Relaxed structures from a DFT study of Al on Ti's site paired with one Ti vacancy in Al3Ti (I4/mmm)

They can include metastable forms and reference structures, such as a clean host or a free molecule. Learned potentials proposed many of the starting structures, and made any amorphous part.

A periodic cell (Al82Ti25), relaxed in r2SCAN:
107
Lattice="-11.474 0 0 0 11.474 0 5.737 -5.737 -12.8422" pbc="T T T"
Al -3.825 -3.825 -12.822
Al 3.813 -3.825 -12.837
Ti -5.734 -1.927 -12.826
Ti -1.917 -1.917 -12.815
Ti 1.906 -1.906 -12.84
Al -0.002 -0.002 -12.833
Al 3.83 -0.004 -12.841
Ti -1.906 1.907 -12.84
Al -3.825 3.813 -12.837
Al -0.005 3.83 -12.84
Ti -5.731 5.743 -12.821
Ti -1.927 5.74 -12.826
Al -5.778 -3.822 -10.693
Al -1.873 -3.825 -10.71
Al 1.915 -3.83 -10.692
Al -3.826 -1.872 -10.71
Al 0.013 -1.947 -10.74
Al 3.81 -1.912 -10.69
Al -5.752 0.004 -10.699
Al -1.947 0.013 -10.74
Al 1.954 0.007 -10.732
Al -3.83 1.915 -10.692
Al 3.821 1.918 -10.7
Al 0.007 1.954 -10.732
Al -5.747 3.817 -10.692
Al -1.912 3.81 -10.69
Al 1.918 3.821 -10.7
Al -3.823 5.696 -10.692
Al 0.004 5.722 -10.699
Al 3.817 5.727 -10.692
Ti -0.003 -3.819 -8.563
Ti 3.788 -3.807 -8.563
Al -3.692 -3.691 -8.563
Al -5.77 -1.897 -8.563
Al 1.799 -1.796 -8.563
Al -1.683 -1.682 -8.563
Ti -3.819 -0.003 -8.563
Ti 3.804 0.012 -8.563
Al -1.796 1.799 -8.563
Al 1.795 1.795 -8.563
Al -5.743 1.905 -8.563
Ti -3.808 3.788 -8.563
Ti 0.012 3.804 -8.563
Ti 3.798 3.798 -8.563
Al -1.897 5.704 -8.563
Al 1.905 5.731 -8.563
Al -5.722 5.752 -8.563
Al -7.664 -1.912 -6.436
Al -3.826 -1.872 -6.415
Al 0.013 -1.947 -6.386
Al -5.752 0.004 -6.426
Al -1.947 0.014 -6.386
Al 1.954 0.007 -6.393
Al -7.653 1.918 -6.426
Al -3.83 1.915 -6.433
Al 0.007 1.954 -6.393
Al -5.747 3.817 -6.433
Al -1.912 3.81 -6.436
Al 1.918 3.821 -6.426
Al -7.657 5.727 -6.433
Al -3.823 5.696 -6.433
Al 0.004 5.722 -6.426
Al -1.873 7.649 -6.415
Al 1.915 7.644 -6.433
Al -5.778 7.652 -6.433
Ti -1.917 -1.917 -4.31
Ti 1.906 -1.906 -4.286
Al -7.644 -0.004 -4.285
Al -3.835 0.006 -4.282
Al -0.002 -0.002 -4.292
Ti -5.744 1.914 -4.273
Ti -1.906 1.907 -4.286
Ti 1.908 1.908 -4.282
Al -7.65 3.824 -4.28
Al -3.825 3.813 -4.289
Al -0.005 3.83 -4.285
Ti -9.56 5.73 -4.273
Ti -5.731 5.743 -4.304
Ti -1.927 5.74 -4.299
Al -7.661 7.649 -4.288
Al -3.825 7.649 -4.303
Al 0.006 7.64 -4.282
Ti -5.734 9.547 -4.299
Al -9.565 -0.001 -2.136
Al -5.739 -0.002 -2.142
Al -1.914 0.001 -2.142
Al -7.651 1.907 -2.137
Al -3.829 1.908 -2.142
Al -0.001 1.91 -2.137
Al -9.568 3.824 -2.137
Al -5.736 3.823 -2.141
Al -1.914 3.823 -2.142
Al -7.651 5.738 -2.141
Al -3.828 5.736 -2.147
Al -0.002 5.735 -2.142
Al -9.566 7.645 -2.142
Al -5.738 7.647 -2.147
Al -1.914 7.644 -2.147
Al -7.651 9.56 -2.142
Al -3.831 9.561 -2.146
Al 0.001 9.56 -2.142
Al -5.731 1.903 -0.001
Al -9.571 5.743 -0.002
Ti -3.829 7.645 -0.002
Ti -0.007 7.651 -0.01
Al -1.913 9.561 -0.004
Ti -3.823 11.467 -0.01

A periodic cell (Al82Ti25), relaxed in r2SCAN:
107
Lattice="-11.474 0 0 0 11.474 0 5.737 -5.737 -12.8422" pbc="T T T"
Ti -5.732 -5.725 -12.814
Ti -1.918 -5.732 -12.829
Al -3.824 -3.826 -12.818
Ti -5.731 -1.919 -12.81
Ti -1.926 -1.918 -12.814
Al -5.78 -3.822 -10.691
Al -1.867 -3.826 -10.701
Al 1.907 -3.821 -10.702
Al -3.828 -1.87 -10.691
Al 0.008 -1.9 -10.699
Al 3.816 -1.9 -10.692
Al -5.75 0.007 -10.692
Al -1.899 0.007 -10.697
Al 1.909 0.003 -10.709
Al -3.83 1.917 -10.702
Al 0.006 1.913 -10.713
Al 3.821 1.914 -10.709
Al -5.751 3.816 -10.699
Al -1.899 3.814 -10.705
Al 1.911 3.818 -10.713
Al -3.824 5.691 -10.701
Al 0.01 5.722 -10.705
Al 3.817 5.723 -10.696
Ti 0.007 -3.828 -8.567
Al 1.904 -1.907 -8.557
Ti 0.014 0.022 -8.567
Al -5.744 1.92 -8.556
Al -1.911 1.913 -8.561
Al 1.915 1.909 -8.562
Ti -3.823 3.817 -8.567
Ti 0.018 3.805 -8.568
Ti 3.802 3.81 -8.567
Al -1.883 5.707 -8.565
Al 1.911 5.735 -8.561
Al -3.808 7.632 -8.569
Ti 3.812 -3.82 -8.55
Al -5.757 -1.894 -8.52
Al -1.887 -1.885 -8.549
Ti -3.83 0.012 -8.55
Ti 3.813 0.011 -8.55
Al -5.765 5.711 -8.549
Al -7.707 -1.901 -6.445
Al -3.794 -1.884 -6.445
Al 0.009 -1.899 -6.427
Al -1.903 0.015 -6.418
Al 1.908 0.016 -6.408
Al -5.749 0.056 -6.445
Al -7.666 1.915 -6.408
Al -3.816 1.916 -6.415
Al 0.005 1.913 -6.413
Al -5.751 3.815 -6.427
Al -1.901 3.816 -6.424
Al 1.911 3.819 -6.413
Al -7.666 5.727 -6.418
Al -3.819 5.693 -6.419
Al 0.008 5.724 -6.424
Al -5.766 7.619 -6.445
Al -1.869 7.642 -6.419
Al 1.908 7.64 -6.415
Ti -9.557 -1.908 -4.278
Ti -1.923 -1.919 -4.306
Al -7.538 -0.112 -4.275
Al -3.924 -0.092 -4.278
Al -0.002 -0.005 -4.276
Ti -9.546 1.896 -4.269
Ti -5.742 1.906 -4.278
Ti -1.921 1.9 -4.277
Al -7.645 3.825 -4.276
Al -3.831 3.818 -4.279
Al -0.004 3.828 -4.274
Ti -9.55 5.745 -4.277
Ti -5.731 5.747 -4.306
Ti -1.941 5.765 -4.305
Al -7.559 7.748 -4.278
Al 0.006 7.654 -4.279
Al -3.942 7.766 -4.312
Al -3.817 5.738 -2.156
Al -1.914 7.641 -2.156
Al -9.565 0.01 -2.139
Al -5.743 0.043 -2.119
Al -1.912 0.011 -2.15
Al -7.66 1.914 -2.139
Al -3.818 1.915 -2.149
Al 0 1.914 -2.137
Al -9.564 3.823 -2.137
Al -5.736 3.823 -2.139
Al -1.915 3.824 -2.143
Al -7.661 5.735 -2.15
Al 0 5.739 -2.143
Al -9.565 7.642 -2.149
Al -5.737 7.607 -2.132
Al -7.693 9.567 -2.119
Al -3.783 9.561 -2.132
Al 0.001 9.56 -2.14
Ti -3.828 -0.008 -0.017
Al -5.732 1.917 -0.01
Al -1.922 1.912 -0.002
Ti -3.82 3.83 -0.001
Al -9.562 5.746 -0.002
Al -5.739 5.73 -0.015
Al -1.913 5.737 -0.008
Ti -0.007 7.644 -0.001
Ti -7.642 7.652 -0.017
Ti -3.829 7.653 -0.028
Al -9.568 9.556 -0.01
Al -5.74 9.564 -0.04
Al -1.906 9.563 -0.015

A periodic cell (Al82Ti25), relaxed in r2SCAN:
107
Lattice="-11.474 0 0 0 11.474 0 5.737 -5.737 -12.8422" pbc="T T T"
Al -3.831 -3.825 -12.836
Al 0.006 -3.825 -12.836
Ti -5.729 -1.913 -12.823
Ti -1.913 -1.921 -12.8
Ti 1.903 -1.913 -12.823
Ti -5.73 5.739 -12.828
Ti -1.913 5.744 -12.799
Ti 1.905 5.739 -12.828
Al -1.912 -3.834 -10.752
Al -5.782 -3.833 -10.714
Al 1.956 -3.833 -10.714
Al -3.822 -1.857 -10.697
Al -0.003 -1.856 -10.696
Al 3.824 -1.899 -10.688
Al -5.745 0.009 -10.697
Al -1.913 0.034 -10.695
Al 1.92 0.01 -10.697
Al -3.834 1.916 -10.703
Al 0.009 1.916 -10.703
Al 3.824 1.905 -10.709
Al -5.756 3.805 -10.704
Al -1.913 3.82 -10.669
Al 1.931 3.804 -10.704
Al -3.836 5.675 -10.719
Al 0.011 5.674 -10.719
Al 3.824 5.712 -10.701
Al -5.698 -1.939 -8.563
Al -1.913 -1.889 -8.563
Al 1.872 -1.938 -8.563
Ti -3.824 0.033 -8.563
Ti -0.002 0.034 -8.563
Ti 3.824 -0.015 -8.563
Al -5.749 1.903 -8.563
Al 1.923 1.904 -8.562
Al -1.913 1.951 -8.563
Ti -3.842 3.822 -8.562
Ti 0.016 3.822 -8.562
Ti 3.824 3.8 -8.563
Al -5.751 5.709 -8.562
Al 1.926 5.708 -8.562
Al -3.711 7.479 -8.562
Al -0.113 7.479 -8.562
Ti 3.824 7.638 -8.563
Al -1.913 3.82 -6.456
Al -7.65 -1.899 -6.438
Al -3.822 -1.856 -6.429
Al -0.003 -1.856 -6.429
Al -5.745 0.009 -6.428
Al -1.913 0.034 -6.43
Al 1.92 0.01 -6.428
Al -7.65 1.905 -6.417
Al -3.834 1.916 -6.422
Al 0.008 1.916 -6.422
Al -5.756 3.805 -6.421
Al 1.93 3.804 -6.421
Al -7.65 5.712 -6.424
Al -3.837 5.675 -6.406
Al 0.011 5.674 -6.406
Al -5.782 7.641 -6.411
Al -1.912 7.64 -6.374
Al 1.956 7.641 -6.411
Ti -5.729 -1.913 -4.302
Ti -1.913 -1.921 -4.325
Ti 1.903 -1.913 -4.302
Al -7.65 -0.006 -4.274
Al -3.822 0.01 -4.282
Al -0.003 0.01 -4.282
Ti -9.555 1.911 -4.268
Ti -5.745 1.91 -4.268
Ti -1.913 1.923 -4.278
Al -7.65 3.826 -4.27
Al -3.826 3.818 -4.279
Al 0 3.818 -4.279
Ti -5.731 5.739 -4.297
Ti -1.913 5.745 -4.326
Ti 1.905 5.739 -4.297
Al -3.831 7.649 -4.289
Al 0.006 7.649 -4.288
Al -7.65 7.651 -4.275
Al -1.913 7.649 -2.151
Al -9.564 0.003 -2.138
Al -5.735 0.003 -2.138
Al -1.913 0.006 -2.145
Al -7.65 1.912 -2.132
Al -3.827 1.914 -2.138
Al 0.002 1.914 -2.138
Al -9.562 3.823 -2.135
Al -5.737 3.823 -2.134
Al -1.913 3.822 -2.143
Al -7.65 5.743 -2.138
Al -3.827 5.74 -2.145
Al 0.002 5.74 -2.145
Al -9.564 7.651 -2.145
Al -5.735 7.651 -2.145
Al -7.65 9.559 -2.14
Al -3.825 9.56 -2.148
Al 0 9.56 -2.148
Al -1.913 1.914 -0.008
Al -9.559 5.747 -0.001
Al -5.74 5.747 0
Al -1.913 5.731 -0.009
Ti -3.817 7.647 -0.015
Ti -0.008 7.647 -0.015
Ti -7.65 7.66 -0.005
Al -9.562 9.555 -0.004
Al -5.737 9.555 -0.004
Al -1.913 9.563 -0.013

A periodic cell (Al82Ti25), relaxed in r2SCAN:
107
Lattice="-11.474 0 0 0 11.474 0 5.737 -5.737 -12.8422" pbc="T T T"
Al -3.837 -3.822 -12.826
Al 0.012 -3.826 -12.802
Ti -1.908 -1.941 -12.789
Ti 1.915 -1.914 -12.839
Ti -1.915 1.921 -12.828
Al -3.824 3.813 -12.831
Al 0.005 3.815 -12.816
Ti -5.723 5.729 -12.815
Ti -1.912 5.746 -12.751
Ti 1.901 5.74 -12.817
Al -5.803 -3.817 -10.737
Al -1.92 -3.801 -10.689
Al 1.973 -3.829 -10.706
Al 0.022 -1.855 -10.704
Al 3.826 -1.892 -10.702
Al -3.849 -1.837 -10.723
Al -5.758 0.018 -10.705
Al -1.904 0.019 -10.696
Al 1.925 0.01 -10.705
Al -3.833 1.862 -10.735
Al 0.009 1.901 -10.698
Al 3.818 1.897 -10.711
Al -5.79 3.781 -10.743
Al -1.883 3.802 -10.682
Al 1.931 3.801 -10.706
Al -3.862 5.705 -10.74
Al 0.027 5.692 -10.653
Al 3.837 5.705 -10.694
Al -3.972 -3.8 -8.563
Al 0.034 -3.806 -8.563
Al -5.769 -1.859 -8.563
Al -1.935 -1.873 -8.563
Al 1.956 -1.896 -8.563
Ti -7.63 0.042 -8.563
Ti -3.834 0.015 -8.563
Ti -0.015 0.021 -8.563
Al 1.919 1.901 -8.563
Al -5.619 2.021 -8.563
Al -2.031 2.026 -8.563
Ti -7.637 3.782 -8.563
Ti 0.027 3.793 -8.563
Al -5.582 5.489 -8.563
Al 1.971 5.691 -8.563
Ti -2.045 5.76 -8.563
Ti -7.578 7.598 -8.563
Al 0.027 5.692 -6.474
Al -7.648 -1.892 -6.425
Al 0.022 -1.855 -6.423
Al -3.848 -1.837 -6.404
Al -5.758 0.018 -6.422
Al -1.904 0.019 -6.43
Al 1.925 0.01 -6.422
Al -7.656 1.896 -6.416
Al -3.833 1.862 -6.391
Al 0.009 1.901 -6.428
Al -5.791 3.781 -6.384
Al -1.883 3.802 -6.445
Al 1.931 3.801 -6.421
Al -7.637 5.705 -6.433
Al -3.862 5.705 -6.387
Al 1.973 7.645 -6.421
Al -5.803 7.656 -6.39
Al -1.92 7.673 -6.437
Ti -1.912 5.746 -4.375
Ti -5.742 -1.912 -4.28
Ti 1.915 -1.914 -4.288
Al -7.649 -0.003 -4.251
Al -3.819 -0.002 -4.27
Al -0.006 0.001 -4.274
Ti -9.557 1.9 -4.26
Ti -5.74 1.906 -4.269
Ti -1.914 1.921 -4.299
Al -7.656 3.822 -4.272
Al -3.824 3.813 -4.295
Al 0.006 3.815 -4.31
Ti -5.723 5.729 -4.311
Ti 1.901 5.74 -4.31
Al -7.649 7.64 -4.256
Al 0.012 7.648 -4.324
Al -3.837 7.652 -4.301
Ti -1.908 9.533 -4.337
Al -1.913 3.82 -2.162
Al -3.827 5.735 -2.159
Al 0.005 5.734 -2.165
Al -1.913 7.648 -2.166
Al -9.564 -0.002 -2.126
Al -5.732 -0.002 -2.119
Al -1.913 -0.005 -2.145
Al -7.65 1.911 -2.119
Al -3.825 1.91 -2.138
Al 0.005 1.912 -2.146
Al -9.565 3.816 -2.142
Al -5.731 3.814 -2.136
Al -7.651 5.732 -2.139
Al -9.562 7.647 -2.146
Al -5.732 7.649 -2.138
Al -7.65 9.557 -2.122
Al -3.828 9.553 -2.142
Al 0.006 9.552 -2.149
Al -1.912 1.903 -0.028
Ti -0.005 3.824 -0.004
Al -9.557 5.735 -0.014
Al -5.743 5.738 -0.01
Al -1.912 5.734 -0.034
Ti -3.82 7.637 -0.025
Ti -0.003 7.643 -0.016
Al -1.919 9.559 -0.012

A periodic cell (Al82Ti25), relaxed in r2SCAN:
107
Lattice="-11.474 0 0 0 11.474 0 5.737 -5.737 -12.8422" pbc="T T T"
Al -3.832 -3.825 -12.825
Al 0.005 -3.825 -12.825
Ti -5.727 -1.916 -12.817
Ti -1.913 -1.928 -12.786
Ti 1.901 -1.916 -12.817
Ti -5.727 5.74 -12.817
Ti 1.901 5.74 -12.817
Ti -1.913 5.752 -12.786
Al -5.777 -3.825 -10.697
Al -1.913 -3.825 -10.68
Al 1.951 -3.825 -10.697
Al 3.824 -1.889 -10.683
Al -3.842 -1.843 -10.695
Al 0.016 -1.844 -10.695
Al -5.754 0.023 -10.704
Al -1.913 0.03 -10.698
Al 1.928 0.023 -10.704
Al -3.836 1.912 -10.712
Al 0.009 1.912 -10.712
Al 3.824 1.912 -10.713
Al -5.754 3.801 -10.704
Al -1.913 3.794 -10.698
Al 1.928 3.801 -10.704
Al -3.842 5.667 -10.695
Al 0.016 5.667 -10.695
Al 3.824 5.713 -10.683
Al -3.833 -3.824 -8.566
Al 0.006 -3.826 -8.566
Al -5.754 -1.872 -8.552
Al 1.927 -1.873 -8.552
Al -1.912 -1.839 -8.565
Ti -3.841 0.037 -8.566
Ti 0.015 0.037 -8.566
Ti 3.824 0.031 -8.559
Al -5.746 1.912 -8.551
Al -1.913 1.912 -8.557
Al 1.92 1.912 -8.551
Ti -3.842 3.787 -8.566
Ti 0.015 3.787 -8.565
Ti 3.824 3.793 -8.559
Al -5.754 5.696 -8.552
Al -1.914 5.663 -8.565
Al 1.928 5.696 -8.552
Ti 3.824 7.649 -8.559
Al -7.65 -1.891 -6.434
Al -3.764 -1.914 -6.432
Al -0.062 -1.914 -6.433
Al -5.727 -0.006 -6.421
Al -1.913 0.009 -6.421
Al 1.901 -0.006 -6.42
Al -7.65 1.912 -6.406
Al -3.834 1.912 -6.414
Al 0.007 1.912 -6.414
Al -5.727 3.83 -6.421
Al -1.913 3.816 -6.421
Al 1.901 3.83 -6.42
Al -7.65 5.715 -6.434
Al -3.764 5.739 -6.432
Al -0.062 5.738 -6.432
Al -5.769 7.649 -6.432
Al 1.942 7.649 -6.432
Al -3.773 7.649 -4.359
Al -0.053 7.649 -4.359
Ti -1.913 -1.879 -4.286
Al -7.65 -0.015 -4.276
Al -3.829 0.01 -4.276
Al 0.003 0.01 -4.276
Ti -9.552 1.912 -4.265
Ti -5.748 1.912 -4.265
Ti -1.913 1.912 -4.268
Al -7.65 3.839 -4.277
Al -3.829 3.814 -4.276
Al 0.003 3.814 -4.276
Ti -1.913 5.704 -4.286
Ti -5.713 5.753 -4.309
Ti 1.887 5.753 -4.309
Al -7.65 7.649 -4.281
Ti -5.713 9.545 -4.309
Ti 1.886 9.545 -4.309
Al -3.821 5.736 -2.151
Al -0.005 5.736 -2.151
Al -9.579 7.649 -2.159
Al -5.721 7.649 -2.159
Al -1.913 7.649 -2.157
Al -3.821 9.562 -2.151
Al -0.005 9.562 -2.151
Al -9.561 -0.001 -2.133
Al -5.739 -0.001 -2.133
Al -1.913 0.01 -2.131
Al -7.65 1.912 -2.132
Al -3.834 1.912 -2.129
Al 0.009 1.912 -2.129
Al -9.561 3.825 -2.134
Al -5.739 3.825 -2.133
Al -1.913 3.814 -2.131
Al -7.65 5.75 -2.143
Al -7.65 9.549 -2.143
Al -1.913 1.912 -0.011
Al -9.562 5.744 -0.014
Al -5.738 5.744 -0.013
Al -1.913 5.733 -0.014
Ti -7.65 7.649 -0.016
Ti -3.817 7.649 -0.019
Ti -0.009 7.649 -0.019
Al -9.562 9.554 -0.013
Al -5.738 9.554 -0.013
Al -1.913 9.565 -0.014

A periodic cell (Al82Ti25), relaxed in r2SCAN:
107
Lattice="-11.474 0 0 0 11.474 0 5.737 -5.737 -12.8422" pbc="T T T"
Ti -5.728 -5.72 -12.811
Al -3.822 -3.825 -12.811
Al 3.816 -3.824 -12.837
Ti -5.729 -1.917 -12.806
Ti -1.925 -1.917 -12.813
Al -5.779 -3.825 -10.692
Al -1.865 -3.832 -10.702
Al 1.91 -3.819 -10.701
Al -3.821 -1.865 -10.691
Al 0.007 -1.899 -10.695
Al 3.82 -1.899 -10.687
Al -5.745 0.011 -10.689
Al -1.901 0.017 -10.698
Al 1.912 0.002 -10.709
Al -3.823 1.922 -10.709
Al 0.009 1.913 -10.715
Al 3.816 1.912 -10.707
Al -5.751 3.818 -10.695
Al -1.894 3.817 -10.704
Al 1.911 3.818 -10.711
Al -3.821 5.697 -10.696
Al 0.013 5.724 -10.706
Al 3.813 5.725 -10.696
Ti 0.004 -3.823 -8.565
Al 1.904 -1.909 -8.56
Ti -3.827 0.034 -8.569
Ti 0.008 0.013 -8.566
Al -5.746 1.919 -8.561
Al -1.906 1.91 -8.558
Al 1.912 1.902 -8.558
Ti -3.822 3.809 -8.567
Ti 0.018 3.807 -8.571
Ti 3.796 3.805 -8.565
Al -5.767 5.702 -8.56
Al -1.889 5.715 -8.562
Al 1.911 5.738 -8.558
Ti -7.649 -3.812 -8.535
Al -3.826 -3.809 -8.549
Al -5.741 -1.891 -8.527
Al -1.893 -1.89 -8.545
Ti -7.654 0.001 -8.538
Al -7.686 -1.902 -6.412
Al -0.008 -1.901 -6.418
Al -1.982 -0.069 -6.421
Al -5.683 -0.009 -6.426
Al 1.901 0.015 -6.408
Al -7.645 1.897 -6.41
Al -3.814 1.906 -6.425
Al -0.028 1.885 -6.421
Al -5.748 3.814 -6.428
Al -1.899 3.815 -6.435
Al 1.897 3.811 -6.421
Al -7.662 5.725 -6.421
Al -3.816 5.702 -6.431
Al -0.017 5.742 -6.433
Al -5.752 7.636 -6.421
Al 1.901 7.639 -6.415
Al -1.923 7.705 -6.417
Al -5.723 -1.912 -4.294
Ti 1.896 -1.909 -4.276
Al -7.672 0.025 -4.28
Al -3.803 0.02 -4.297
Al -0.003 0.007 -4.285
Ti -5.736 1.917 -4.278
Ti -1.9 1.922 -4.276
Ti 1.894 1.932 -4.272
Al -7.649 3.824 -4.285
Al -3.822 3.817 -4.283
Al -0.011 3.825 -4.284
Ti -5.726 5.739 -4.308
Ti -1.913 5.733 -4.305
Ti 1.892 5.71 -4.277
Al -7.685 7.62 -4.282
Al -3.804 7.647 -4.315
Al 0.006 7.641 -4.282
Ti -1.879 9.56 -4.274
Al -3.812 5.733 -2.155
Al -5.738 7.608 -2.151
Al -1.901 7.642 -2.154
Al -3.779 9.566 -2.152
Al -9.57 0.019 -2.138
Al -5.745 0.048 -2.14
Al -1.896 0.012 -2.144
Al -7.663 1.926 -2.137
Al -3.812 1.92 -2.147
Al 0 1.922 -2.127
Al -9.569 3.824 -2.132
Al -5.733 3.823 -2.142
Al -1.911 3.825 -2.134
Al -7.662 5.726 -2.147
Al -0.001 5.73 -2.136
Al -9.569 7.637 -2.147
Al -7.69 9.567 -2.146
Al 0.009 9.564 -2.133
Ti -7.649 0.001 0
Ti -3.83 -0.012 -0.03
Al -5.731 1.919 0
Ti -3.82 3.83 0
Al -9.558 5.748 -0.002
Al -5.737 5.729 -0.006
Al -1.914 5.736 0
Ti -0.006 7.643 0
Ti -7.633 7.658 -0.032
Ti -3.83 7.658 -0.037
Al -9.568 9.556 0
Al -5.738 9.565 -0.031
Al -1.901 9.566 0.001

A periodic cell (Al82Ti25), relaxed in r2SCAN:
107
Lattice="-11.474 0 0 0 11.474 0 5.737 -5.737 -12.8422" pbc="T T T"
Al -3.83 -3.825 -12.827
Al 0.004 -3.823 -12.824
Ti -5.729 -1.916 -12.825
Ti -1.914 -1.924 -12.792
Ti 1.903 -1.914 -12.821
Ti -5.728 5.74 -12.82
Ti 1.901 5.743 -12.818
Ti -1.912 5.754 -12.789
Al -5.777 -3.824 -10.703
Al -1.916 -3.828 -10.698
Al 1.955 -3.828 -10.703
Al 3.825 -1.89 -10.69
Al -3.833 -1.848 -10.69
Al 0.008 -1.846 -10.689
Al -5.753 0.019 -10.708
Al -1.91 0.032 -10.693
Al 1.926 0.024 -10.704
Al -3.837 1.912 -10.708
Al 0.01 1.92 -10.718
Al 3.826 1.912 -10.715
Al -5.753 3.806 -10.702
Al -1.915 3.798 -10.693
Al 1.929 3.809 -10.701
Al -3.835 5.672 -10.69
Al 0.008 5.679 -10.682
Al 3.826 5.714 -10.69
Ti -7.647 -3.823 -8.561
Al -0.002 -3.783 -8.557
Al -5.75 -1.886 -8.56
Ti -3.846 0.03 -8.565
Ti 3.827 0.019 -8.565
Ti 0.018 0.056 -8.584
Al -5.749 1.909 -8.554
Al -1.918 1.911 -8.556
Al 1.928 1.909 -8.555
Ti -7.648 3.8 -8.561
Ti -3.847 3.791 -8.561
Ti 0.02 3.78 -8.564
Al -1.907 5.664 -8.554
Al 1.923 5.711 -8.554
Al -3.817 7.646 -8.559
Al 1.93 -1.882 -8.54
Al -1.911 -1.847 -8.541
Al -5.753 5.705 -8.547
Al -7.666 -1.889 -6.424
Al -3.818 -1.849 -6.423
Al 1.846 -0.061 -6.422
Al -5.753 0.019 -6.418
Al -1.842 -0.036 -6.429
Al -7.677 1.882 -6.41
Al -3.811 1.887 -6.416
Al 0.011 1.898 -6.423
Al -5.754 3.799 -6.419
Al -1.909 3.794 -6.431
Al 1.924 3.803 -6.421
Al -7.67 5.73 -6.432
Al -3.813 5.692 -6.436
Al 0.009 5.685 -6.443
Al -5.782 7.649 -6.421
Al -1.847 7.716 -6.432
Al 1.914 7.699 -6.419
Ti -5.726 -1.917 -4.303
Al -7.65 -0.002 -4.274
Al -3.826 0.01 -4.28
Al -0.006 -0.034 -4.326
Ti -5.745 1.914 -4.264
Ti -1.904 1.901 -4.273
Ti 1.906 1.896 -4.266
Al -7.659 3.824 -4.279
Al -3.816 3.816 -4.286
Al -0.001 3.816 -4.279
Ti -5.728 5.734 -4.305
Ti 1.894 5.745 -4.306
Ti -1.903 5.758 -4.337
Al -7.648 7.645 -4.275
Al -3.831 7.644 -4.304
Al 0.008 7.691 -4.335
Ti -9.542 9.562 -4.276
Ti -1.947 9.551 -4.298
Al -3.824 5.736 -2.15
Al 0 5.748 -2.157
Al -9.566 7.655 -2.151
Al -1.912 7.654 -2.158
Al -9.56 -0.003 -2.136
Al -5.737 0.009 -2.131
Al -1.917 -0.001 -2.144
Al -7.653 1.913 -2.129
Al -3.826 1.914 -2.134
Al 0.002 1.901 -2.142
Al -9.571 3.821 -2.137
Al -5.736 3.821 -2.14
Al -1.907 3.82 -2.144
Al -7.653 5.737 -2.142
Al -5.734 7.644 -2.146
Al -7.641 9.559 -2.131
Al -3.835 9.562 -2.138
Al 0 9.563 -2.149
Al -1.913 1.912 -0.011
Al -9.564 5.743 -0.01
Al -5.738 5.744 -0.016
Al -1.911 5.733 -0.018
Ti -7.651 7.647 -0.011
Ti -3.817 7.648 -0.021
Ti -0.008 7.649 -0.019
Al -9.561 9.556 -0.006
Al -5.739 9.555 -0.008
Al -1.913 9.567 -0.012

A periodic cell (Al82Ti25), relaxed in r2SCAN:
107
Lattice="-11.474 0 0 0 11.474 0 5.737 -5.737 -12.8422" pbc="T T T"
Ti -5.73 -5.725 -12.818
Al -3.825 -3.824 -12.808
Al 0.007 -3.817 -12.84
Ti -5.732 -1.919 -12.806
Ti -1.924 -1.918 -12.813
Al -3.825 0.006 -12.834
Al -3.833 3.817 -12.835
Al -5.785 -3.825 -10.69
Al -1.871 -3.823 -10.699
Al 1.915 -3.828 -10.7
Al -3.837 -1.872 -10.682
Al 0.018 -1.901 -10.69
Al 3.815 -1.903 -10.687
Al -5.757 0.003 -10.685
Al -1.9 0 -10.695
Al 1.916 0.008 -10.709
Al -3.825 1.909 -10.7
Al 0.004 1.909 -10.717
Al 3.818 1.921 -10.722
Al -5.745 3.814 -10.703
Al -1.899 3.81 -10.703
Al 1.903 3.817 -10.719
Al -3.819 5.694 -10.699
Al 0.007 5.724 -10.707
Al 3.813 5.712 -10.709
Al -3.832 -3.822 -8.556
Ti 0.018 -3.819 -8.564
Al -1.883 -1.887 -8.553
Ti 0.027 0.011 -8.565
Ti 3.813 0.046 -8.574
Al -5.738 1.922 -8.566
Al -1.91 1.899 -8.556
Al 1.91 1.912 -8.565
Ti -3.815 3.81 -8.567
Ti 0.013 3.804 -8.572
Ti 3.804 3.808 -8.569
Al -5.755 5.703 -8.557
Al -1.886 5.715 -8.563
Al 1.906 5.729 -8.56
Ti 3.814 7.62 -8.566
Al -5.81 -1.902 -8.473
Al 1.943 -1.907 -8.514
Ti -3.845 -0.007 -8.532
Al -3.816 -1.878 -6.402
Al 0.03 -1.899 -6.419
Al 1.981 -0.052 -6.413
Al -5.803 0.014 -6.417
Al -1.894 0.012 -6.417
Al -7.667 1.911 -6.418
Al -3.83 1.901 -6.416
Al 0.031 1.891 -6.422
Al -5.748 3.814 -6.428
Al -1.893 3.815 -6.433
Al 1.904 3.819 -6.422
Al -7.667 5.73 -6.429
Al -3.835 5.712 -6.427
Al 0.032 5.743 -6.433
Al -1.862 7.644 -6.422
Al -5.843 7.679 -6.423
Al 1.967 7.698 -6.42
Al -5.812 -1.892 -4.282
Ti -1.9 -1.92 -4.306
Al -7.676 0.042 -4.285
Al -3.808 0.022 -4.29
Al 0.006 0.003 -4.286
Ti -5.74 1.928 -4.272
Ti -1.893 1.928 -4.278
Ti 1.895 1.934 -4.268
Al -7.652 3.826 -4.28
Al -3.82 3.819 -4.291
Al -0.005 3.829 -4.285
Ti -5.73 5.73 -4.306
Ti -1.909 5.733 -4.309
Ti 1.897 5.711 -4.274
Al -7.678 7.613 -4.289
Al -3.823 7.645 -4.326
Al 0.012 7.644 -4.289
Ti 1.903 9.564 -4.272
Al -1.908 0.013 -2.153
Al -3.814 5.73 -2.157
Al -5.735 7.605 -2.151
Al -1.911 7.639 -2.162
Al -3.794 9.562 -2.163
Al -9.577 0.013 -2.138
Al -5.741 0.048 -2.139
Al -7.665 1.927 -2.134
Al -3.813 1.923 -2.146
Al -0.001 1.92 -2.131
Al -9.572 3.825 -2.127
Al -5.733 3.824 -2.14
Al -1.91 3.825 -2.139
Al -7.663 5.726 -2.146
Al -0.002 5.733 -2.138
Al -9.574 7.639 -2.148
Al -7.699 9.569 -2.137
Al -0.006 9.558 -2.139
Ti -7.653 0.002 0
Ti -3.835 -0.014 -0.032
Al -1.924 1.91 0.001
Ti -3.819 3.831 -0.002
Al -5.738 5.728 -0.004
Al -1.915 5.738 -0.005
Ti -0.005 7.642 -0.004
Ti -7.64 7.654 -0.029
Ti -3.837 7.658 -0.045
Al -5.742 9.564 -0.031
Al -1.905 9.562 -0.01
